Relaxed structures from a DFT study of these cases:
- the sublimation Cu2(iPr-guan)2(s) → Cu2(iPr-guan)2(g); molecular crystal, 2 formula units per primitive cell
- the sublimation 1/2 Cu2(iPr-guan)2(s) → CuC9H20N3(g); molecular crystal, 2 formula units per primitive cell
- gaseous Cu2(iPr-guan)2 in the saturated vapor over solid Cu2(iPr-guan)2; molecular crystal, 2 formula units per primitive cell
- gaseous CuC9H20N3 in the saturated vapor over solid Cu2(iPr-guan)2; molecular crystal, 2 formula units per primitive cell
- gaseous CuC9H20N3, the monomer of Cu2(iPr-guan)2; 2 formula units per primitive cell

They can include metastable forms, forms that only their symmetry keeps from distorting, and reference structures, such as a clean host or a free molecule. Many lattices were held, and may come from another functional.

The crystal (CuC9H20N3), relaxed in rev-vdW-DF2 with the lattice free:
{"group": "C222_1", "cell": {"a": 11.272, "b": 21.309, "c": 9.844}, "sites": [["C", "4b", 0, 0.2245, 0.75], ["C", "4b", 0, 0.4607, 0.75], ["C", "8c", 0.0658, 0.437, 0.1517], ["C", "8c", 0.0982, 0.2555, 0.0712], ["C", "8c", 0.1054, 0.1231, 0.7179], ["C", "8c", 0.1409, 0.2253, 0.9387], ["C", "8c", 0.1873, 0.0558, 0.3297], ["C", "8c", 0.216, 0.4567, 0.7239], ["C", "8c", 0.2242, 0.2698, 0.4289], ["C", "8c", 0.2482, 0.0716, 0.0868], ["Cu", "8c", 0.0986, 0.3424, 0.799], ["H", "8c", 0.0015, 0.2519, 0.0818], ["H", "8c", 0.0048, 0.4063, 0.0934], ["H", "8c", 0.0882, 0.0914, 0.6308], ["H", "8c", 0.1026, 0.0341, 0.2993], ["H", "8c", 0.1113, 0.4678, 0.0795], ["H", "8c", 0.1152, 0.1754, 0.9419], ["H", "8c", 0.1225, 0.3057, 0.0729], ["H", "8c", 0.1323, 0.4063, 0.2012], ["H", "8c", 0.136, 0.0937, 0.8041], ["H", "8c", 0.1403, 0.2324, 0.1591], ["H", "8c", 0.1631, 0.0521, 0.0511], ["H", "8c", 0.1728, 0.1069, 0.3404], ["H", "8c", 0.1774, 0.1553, 0.6893], ["H", "8c", 0.1811, 0.2873, 0.522], ["H", "8c", 0.1835, 0.4375, 0.5091], ["H", "8c", 0.189, 0.2961, 0.3415], ["H", "8c", 0.1988, 0.22, 0.4161], ["H", "8c", 0.2066, 0.4922, 0.2898], ["H", "8c", 0.2125, 0.0375, 0.4301], ["H", "8c", 0.2383, 0.1228, 0.0974], ["N", "4b", 0, 0.1588, 0.75], ["N", "4b", 0, 0.4738, 0.25], ["N", "8c", 0.0839, 0.2555, 0.8208], ["N", "8c", 0.1026, 0.4293, 0.7689]]}

A free molecule (18 C, 2 Cu, 40 H and 6 N atoms), relaxed in rev-vdW-DF2:
66
pbc="F F F"
H 2.522 -4.642 -1.712
H 1.334 -3.519 -2.442
H 3.041 -3.498 -2.982
H 4.062 -1.887 0.258
H 4.735 -2.628 -1.226
H 4.112 -3.668 0.086
H -3.003 3.206 -0.908
H -3.226 4.51 0.298
H -4.463 3.232 0.129
H -2.393 2.199 3.093
H -4.031 2.76 2.639
H -2.691 3.935 2.767
H 0.288 -2.064 -4.075
H -0.302 -0.391 -3.925
H 1.044 -0.763 -5.04
H 2.764 0.914 -2.123
H 1.18 1.393 -2.784
H 2.525 0.989 -3.895
H -0.265 -3.417 1.111
H -0.339 -2.235 2.443
H 0.346 -3.865 2.733
H 3.408 -1.638 2.579
H 2.507 -2.795 3.603
H 1.851 -1.161 3.298
H -3.288 -1.012 1.072
H -2.818 -1.7 -0.503
H -4.542 -1.367 -0.154
H -3.557 1.452 -2.487
H -4.684 0.081 -2.265
H -2.958 -0.22 -2.618
H 0.789 3.515 -0.061
H 1.977 2.542 0.844
H 1.672 4.242 1.316
H -0.138 2.25 3.983
H 1.133 3.476 3.702
H 1.409 1.771 3.245
H 2.487 -1.363 -3.081
H 2.219 -3.351 1.176
H -4.048 1.071 -0.052
H -0.658 3.643 1.957
C 1.692 -1.695 -0.685
C -1.692 1.695 0.685
N 2.64 -2.645 -1.069
N -2.64 2.645 1.069
N 0.979 -1.05 -1.628
N 1.503 -1.436 0.623
N -1.96 0.867 -0.342
N -0.522 1.62 1.347
Cu -0.538 -0.101 -1.08
Cu 0.538 0.101 1.08
C 2.374 -3.618 -2.106
C 3.948 -2.715 -0.452
C -3.373 3.431 0.1
C -2.948 2.902 2.459
C 0.602 -1.009 -4.062
C 2.047 0.727 -2.937
C 0.267 -3.045 2.001
C 2.404 -2.001 2.846
C -3.513 -1.002 -0.006
C -3.659 0.436 -2.074
C 1.2 3.319 0.942
C 0.654 2.574 3.291
C 1.591 -0.738 -2.93
C 1.653 -2.513 1.617
C -3.34 0.41 -0.58
C 0.096 2.84 1.893

A free molecule (9 C, 1 Cu, 20 H and 3 N atoms), relaxed in rev-vdW-DF2:
33
pbc="F F F"
H 1.849 1.611 0.926
H 0.868 2.054 2.351
H 0.616 2.91 0.804
H -2.128 0.344 1.032
H -1.819 2.09 1.263
H -1.443 0.94 2.578
H 1.485 -2.312 1.74
H 0.669 -3.649 0.887
H 0.39 -3.405 2.638
H -2.791 -2.089 1.064
H -2.134 -3.289 2.215
H -1.889 -3.497 0.457
H -1.053 2.012 -1.423
H -0.815 1.112 -2.943
H -0.306 2.823 -2.826
H 2.958 0.916 -2.65
H 2.073 2.186 -3.549
H 1.575 0.472 -3.681
H -0.705 -1.217 2.142
H 1.44 2.195 -1.16
Cu 0.567 -1.753 -1.633
N -0.389 -1.309 0.055
C 0.148 -0.076 -0.033
N -0.117 0.906 0.91
N 0.952 0.127 -1.101
C 0.851 1.925 1.254
C -1.441 1.072 1.48
C 0.549 -2.889 1.677
C -1.94 -2.756 1.271
C -0.371 1.87 -2.276
C 1.965 1.242 -2.994
C -0.63 -1.97 1.335
C 1.014 1.406 -1.81

A free molecule (9 C, 1 Cu, 20 H and 3 N atoms), relaxed in rev-vdW-DF2:
33
pbc="F F F"
H 0.629 0.327 -2.397
H 2.294 0.826 -1.988
H 0.996 2.051 -2.056
H 1.46 1.267 1.585
H 1.972 2.429 0.329
H 2.881 0.907 0.548
H -1.11 2.515 0.258
H -2.734 1.865 0.604
H -2.518 3.105 -0.667
H -3.017 -0.099 -2.626
H -3.654 1.555 -2.375
H -3.868 0.304 -1.114
H 0.95 -3.226 0.09
H 2.646 -3.007 0.617
H 1.928 -1.891 -0.576
H 0.628 -1.724 3.555
H 1.873 -2.914 3.068
H 0.172 -3.124 2.551
H -1.203 1.488 -2.032
H 2.037 -0.852 1.707
Cu -1.877 -1.432 0.73
N -1.271 -0.097 -0.617
C -0.088 -0.067 0.034
N 0.964 0.735 -0.375
N -0.004 -0.876 1.113
C 1.225 1.005 -1.774
C 1.869 1.356 0.571
C -2.065 2.215 -0.2
C -3.178 0.694 -1.881
C 1.722 -2.477 0.334
C 0.966 -2.382 2.741
C -1.857 1.096 -1.229
C 1.231 -1.574 1.472
